Relaxed point defects in Mg4CdTe5 (P3m1)

Each is one defect in a periodic cell, named by the atoms that it adds and removes. Nearby atoms may have rearranged, and its site needn't be the most stable one. Unless it was free, the lattice is the bulk crystal's, which may come from another functional.

Ge in place of one Te atom (Cd18GeMg72Te89, charge -1, atomic moments summing to 0.5 μB), relaxed in r2SCAN+rVV10:
180
Lattice="13.709 0 0 6.8545 11.8723 0 0 0 37.2344" pbc="T T T"
Te 4.582 2.645 0.873
Te 9.146 2.646 0.869
Te 13.72 2.654 0.865
Te 6.865 6.597 0.869
Te 11.44 6.606 0.868
Te 16.006 6.609 0.869
Te 9.157 10.558 0.864
Te 13.726 10.557 0.869
Te 18.291 10.561 0.86
Mg 9.139 10.549 3.65
Mg 18.278 10.55 3.645
Mg 4.566 2.634 3.657
Mg 9.136 2.634 3.655
Mg 13.708 2.636 3.651
Mg 6.851 6.589 3.654
Mg 11.421 6.591 3.654
Mg 15.992 6.594 3.655
Mg 13.708 10.548 3.655
Te 6.852 3.951 4.577
Te 11.423 3.952 4.575
Te 15.99 3.955 4.578
Te 4.569 7.915 4.573
Te 9.135 7.912 4.573
Te 13.705 7.91 4.576
Te 6.853 11.869 4.569
Te 11.422 11.868 4.576
Te 15.995 11.867 4.573
Mg 0.013 0.009 7.36
Mg 4.579 0.007 7.366
Mg 9.153 0.007 7.364
Mg 2.295 3.964 7.368
Mg 6.865 3.965 7.367
Mg 11.435 3.965 7.365
Mg 4.581 7.925 7.363
Mg 9.149 7.923 7.364
Mg 13.72 7.922 7.364
Te 4.58 2.645 8.279
Te 9.15 2.645 8.275
Te 13.719 2.645 8.279
Te 6.864 6.604 8.275
Te 11.434 6.604 8.274
Te 16.006 6.605 8.274
Te 9.149 10.561 8.277
Te 13.721 10.561 8.272
Te 18.295 10.563 8.276
Mg 4.563 2.631 11.073
Mg 9.133 2.633 11.07
Mg 13.704 2.638 11.074
Mg 6.849 6.59 11.069
Mg 11.421 6.592 11.069
Mg 15.99 6.594 11.068
Mg 9.138 10.547 11.072
Mg 13.709 10.547 11.066
Mg 18.278 10.55 11.071
Te 6.848 3.952 11.975
Te 11.416 3.955 11.975
Te 15.99 3.958 11.975
Te 9.135 7.906 11.974
Te 13.706 7.911 11.974
Te 18.274 7.911 11.973
Te 6.855 11.871 11.973
Te 11.426 11.864 11.975
Te 15.991 11.867 11.974
Mg 0.018 0.011 14.777
Mg 4.586 0.009 14.776
Mg 9.154 0.008 14.776
Mg 2.299 3.968 14.778
Mg 6.867 3.966 14.776
Mg 11.438 3.968 14.777
Mg 4.584 7.925 14.775
Mg 9.153 7.925 14.776
Mg 13.722 7.925 14.776
Te 4.583 2.646 15.665
Te 9.153 2.647 15.658
Te 13.724 2.651 15.66
Te 6.868 6.604 15.658
Te 11.439 6.608 15.662
Te 16.008 6.608 15.66
Te 9.158 10.562 15.659
Te 13.724 10.562 15.663
Te 18.295 10.563 15.658
Cd 4.553 2.618 18.51
Cd 9.125 2.627 18.5
Cd 13.705 2.64 18.506
Cd 6.845 6.576 18.5
Cd 11.417 6.588 18.505
Cd 15.989 6.585 18.502
Cd 9.143 10.541 18.503
Cd 13.703 10.541 18.504
Cd 18.274 10.543 18.502
Te 6.844 3.944 19.497
Te 11.413 3.952 19.484
Te 15.992 3.957 19.503
Te 4.57 7.906 19.484
Te 9.131 7.903 19.484
Te 13.71 7.908 19.494
Te 6.86 11.871 19.457
Te 11.427 11.859 19.507
Te 15.99 11.865 19.486
Mg 0.043 0.032 22.271
Mg 4.576 0.004 22.329
Mg 9.161 0.029 22.299
Mg 2.295 3.965 22.322
Mg 6.869 3.966 22.309
Mg 11.449 3.964 22.295
Mg 4.605 7.92 22.296
Mg 9.148 7.942 22.295
Mg 13.745 7.938 22.305
Te 11.447 6.617 23.131
Te 18.314 10.573 23.092
Te 4.585 2.647 23.187
Te 9.159 2.661 23.185
Te 13.719 2.654 23.178
Te 6.881 6.601 23.186
Te 16.028 6.611 23.172
Te 9.144 10.559 23.188
Te 13.737 10.577 23.177
Cd 18.636 10.721 25.911
Cd 13.515 2.326 26.049
Cd 4.478 2.575 26.046
Cd 9.132 2.617 26.042
Cd 6.842 6.566 26.043
Cd 11.46 6.612 25.965
Cd 16.042 6.57 26.024
Cd 13.711 10.601 26.03
Cd 8.73 10.516 26.057
Te 15.87 3.909 26.931
Te 18.307 8.014 26.933
Te 11.301 11.773 26.928
Te 16.114 11.823 26.933
Te 6.798 3.903 26.976
Te 11.405 3.997 26.966
Te 9.161 7.866 26.971
Te 13.746 7.932 26.967
Ge 0.037 0.046 27.209
Mg 4.582 0.001 29.71
Mg 9.201 0.008 29.719
Mg 2.292 3.966 29.713
Mg 11.458 3.968 29.744
Mg 9.164 7.937 29.748
Mg 4.608 7.96 29.72
Mg 0.076 0.04 29.782
Mg 6.872 3.964 29.759
Mg 13.738 7.93 29.753
Te 16.038 6.613 30.647
Te 13.748 10.582 30.642
Te 4.579 2.642 30.657
Te 9.166 2.646 30.663
Te 13.734 2.687 30.732
Te 6.875 6.61 30.663
Te 11.449 6.609 30.67
Te 9.197 10.548 30.731
Te 18.323 10.576 30.698
Mg 4.568 2.63 33.44
Mg 9.143 2.632 33.445
Mg 6.856 6.591 33.445
Mg 11.429 6.595 33.447
Mg 16.002 6.593 33.432
Mg 13.716 10.554 33.429
Mg 13.713 2.651 33.491
Mg 9.154 10.544 33.49
Mg 18.285 10.55 33.468
Te 0.007 0.001 34.403
Te 4.587 -0.001 34.395
Te 2.301 3.964 34.396
Te 6.854 3.95 34.378
Te 11.414 3.961 34.398
Te 4.573 7.907 34.387
Te 9.14 7.898 34.397
Te 13.718 7.917 34.375
Te 15.994 11.87 34.388
Mg 0.016 0.011 37.178
Mg 4.59 0.008 37.174
Mg 9.15 0.009 37.17
Mg 2.302 3.97 37.176
Mg 6.863 3.962 37.163
Mg 11.429 3.968 37.176
Mg 4.584 7.919 37.169
Mg 9.15 7.917 37.175
Mg 13.723 7.923 37.162
